Relaxed structures: Fm-3m Pt(110) on P213 PtAl(110)

3 cells of Pt(110) on 1 of PtAl(110), with [1-1-2] along [001]; the film is strained by +1.0% and +1.0% in the plane and −1.0% along its normal. The learned potential PET-MAD placed the film on the substrate, for up to three pairs of terminations. DFT then relaxed up to 6 Å on each side of the interface, with the rest of the substrate held and the rest of the film rigid, and the same atoms of each slab alone.

The interface (Al16Pt43), relaxed in r2SCAN+rVV10:
59
Lattice="4.8691 0 0 0 6.886 0 0 0 38.4" pbc="T T F"
Al 2.973 6.801 6.685
Al 1.927 4.067 7.233
Pt 0.542 6.176 7.209
Pt 4.331 3.518 7.829
Pt 1.967 1.733 8.082
Al 4.431 1.143 8.739
Pt 2.909 5.836 8.994
Al 0.453 5.156 9.547
Al 2.903 3.401 9.919
Al 1.956 0.667 10.565
Pt 0.482 2.771 10.591
Pt 4.402 0.015 11.237
Pt 1.965 5.157 11.667
Pt 2.897 2.376 12.296
Al 4.411 4.516 12.296
Al 0.458 1.722 12.944
Al 2.893 0 13.369
Al 1.976 4.091 14.017
Pt 0.463 6.232 14.017
Pt 4.409 3.427 14.703
Pt 1.976 1.727 15.08
Pt 2.925 5.807 15.698
Al 4.44 1.084 15.775
Al 0.422 5.129 16.41
Al 2.906 3.38 16.859
Al 1.998 0.692 17.374
Pt 0.416 2.8 17.656
Pt 4.409 6.867 18.082
Pt 2.009 5.199 18.314
Pt 2.823 2.361 19.222
Al 4.44 4.635 19.545
Al 1.331 0.295 19.906
Pt 0.39 2.492 20.703
Pt 3.739 0.093 20.793
Pt 2.031 4.737 20.899
Pt 2.855 2.405 22.176
Pt 4.465 4.723 22.222
Pt 1.25 0.121 22.313
Pt 3.671 0.118 23.626
Pt 0.411 2.416 23.572
Pt 2.043 4.692 23.628
Pt 1.223 0.119 25.026
Pt 2.847 2.405 24.964
Pt 4.48 4.69 24.988
Pt 3.662 0.11 26.378
Pt 0.415 2.405 26.378
Pt 2.038 4.7 26.378
Pt 1.229 0.111 27.725
Pt 2.852 2.406 27.725
Pt 4.475 4.702 27.725
Pt 3.666 0.112 29.084
Pt 0.419 2.407 29.084
Pt 2.042 4.703 29.084
Pt 1.235 0.11 30.59
Pt 2.858 2.405 30.59
Pt 4.481 4.7 30.59
Pt 3.672 0.111 31.728
Pt 0.426 2.406 31.728
Pt 2.049 4.702 31.728

The strained slab of Fm-3m Pt(110) alone (Pt27), relaxed in r2SCAN+rVV10:
27
Lattice="4.8691 0 0 0 6.886 0 0 0 24" pbc="T T F"
Pt 3.662 0.106 6.668
Pt 0.416 2.401 6.668
Pt 2.039 4.697 6.668
Pt 1.225 0.104 7.773
Pt 2.848 2.399 7.773
Pt 4.471 4.695 7.773
Pt 3.65 0.096 9.312
Pt 0.404 2.391 9.312
Pt 2.026 4.686 9.312
Pt 1.212 0.094 10.612
Pt 2.836 2.389 10.612
Pt 4.458 4.684 10.612
Pt 3.647 0.096 12.007
Pt 0.401 2.391 12.007
Pt 2.024 4.686 12.007
Pt 1.214 0.097 13.354
Pt 2.837 2.393 13.354
Pt 4.46 4.688 13.354
Pt 3.651 0.098 14.713
Pt 0.405 2.393 14.713
Pt 2.028 4.689 14.713
Pt 1.22 0.096 16.219
Pt 2.843 2.391 16.219
Pt 4.466 4.686 16.219
Pt 3.657 0.097 17.358
Pt 0.411 2.392 17.358
Pt 2.034 4.688 17.358

The interface (Al16Pt43), relaxed in r2SCAN+rVV10:
59
Lattice="4.8691 0 0 0 6.886 0 0 0 38.4" pbc="T T F"
Pt 2.029 5.032 6.651
Al 4.446 4.476 7.083
Pt 2.906 2.414 7.201
Al 0.444 1.681 7.649
Al 2.919 0.04 7.991
Pt 0.426 6.256 8.722
Al 1.976 4.077 8.879
Pt 4.441 3.443 9.515
Pt 1.951 1.698 9.878
Al 4.391 1.06 10.493
Pt 2.896 5.829 10.48
Al 0.472 5.186 11.165
Al 2.895 3.44 11.587
Al 1.976 0.648 12.231
Pt 0.463 2.789 12.231
Pt 4.407 0 12.885
Pt 1.972 5.165 13.299
Pt 2.897 2.376 13.953
Al 4.411 4.516 13.953
Al 0.445 1.714 14.601
Al 2.895 6.875 15.014
Al 1.964 4.092 15.688
Pt 0.456 6.208 15.679
Pt 4.385 3.441 16.362
Pt 1.984 1.75 16.66
Al 4.405 1.071 17.348
Pt 2.89 5.768 17.373
Al 0.533 5.112 18.162
Al 2.998 3.605 18.716
Al 1.944 0.621 18.908
Pt 0.631 2.726 19.042
Pt 4.29 6.837 19.593
Pt 3.013 2.177 20.731
Pt 4.639 4.457 20.814
Pt 1.637 6.603 21.082
Pt 0.621 2.111 22.144
Pt 2.284 4.317 22.254
Pt 4.012 6.674 22.336
Pt 3.117 2.074 23.614
Pt 4.765 4.348 23.635
Pt 1.547 6.667 23.733
Pt 0.704 2.083 24.987
Pt 2.359 4.348 25.026
Pt 3.975 6.661 25.044
Pt 3.162 2.068 26.415
Pt 4.785 4.363 26.415
Pt 1.539 6.658 26.415
Pt 0.73 2.069 27.762
Pt 2.353 4.364 27.762
Pt 3.976 6.66 27.762
Pt 3.166 2.07 29.121
Pt 4.789 4.365 29.121
Pt 1.543 6.66 29.121
Pt 0.736 2.067 30.627
Pt 2.359 4.363 30.627
Pt 3.982 6.658 30.627
Pt 3.173 2.069 31.765
Pt 4.796 4.364 31.765
Pt 1.55 6.659 31.765

The interface (Al16Pt43), relaxed in r2SCAN+rVV10:
59
Lattice="4.8691 0 0 0 6.886 0 0 0 38.4" pbc="T T F"
Al 0.176 1.624 6.668
Al 2.868 6.818 6.988
Pt 0.451 6.193 7.457
Al 1.899 4.099 7.589
Pt 4.299 3.482 8.026
Pt 1.957 1.753 8.547
Al 4.382 1.108 9.293
Pt 2.902 5.826 9.299
Al 0.438 5.159 9.902
Al 2.92 3.44 10.296
Al 1.956 0.656 10.978
Pt 0.471 2.801 10.961
Pt 4.403 0.01 11.633
Pt 1.972 5.165 12.027
Pt 2.897 2.376 12.682
Al 4.411 4.516 12.682
Al 0.458 1.722 13.33
Al 2.893 0 13.755
Al 1.97 4.091 14.403
Pt 0.461 6.237 14.4
Pt 4.401 3.432 15.058
Pt 1.957 1.716 15.483
Al 4.409 1.073 16.142
Pt 2.904 5.83 16.096
Al 0.419 5.173 16.776
Al 2.875 3.409 17.192
Al 1.903 0.636 17.882
Pt 0.421 2.804 17.87
Pt 4.385 0.019 18.455
Pt 1.99 5.174 18.704
Pt 2.885 2.26 19.456
Al 4.432 4.457 19.693
Pt 0.388 1.625 20.605
Pt 3.329 6.401 20.905
Pt 1.684 4.103 21.047
Pt 2.612 1.803 22.231
Pt 4.158 4.106 22.244
Pt 0.926 6.434 22.257
Pt 0.152 1.871 23.573
Pt 1.756 4.163 23.691
Pt 3.37 6.454 23.651
Pt 2.579 1.871 24.993
Pt 4.199 4.162 25.014
Pt 0.931 6.485 25.012
Pt 0.128 1.869 26.399
Pt 1.751 4.164 26.399
Pt 3.374 6.459 26.399
Pt 2.565 1.87 27.745
Pt 4.188 4.165 27.745
Pt 0.942 6.461 27.745
Pt 0.132 1.871 29.105
Pt 1.755 4.166 29.105
Pt 3.378 6.462 29.105
Pt 2.571 1.868 30.611
Pt 4.194 4.164 30.611
Pt 0.948 6.459 30.611
Pt 0.139 1.869 31.749
Pt 1.762 4.165 31.749
Pt 3.385 6.46 31.749
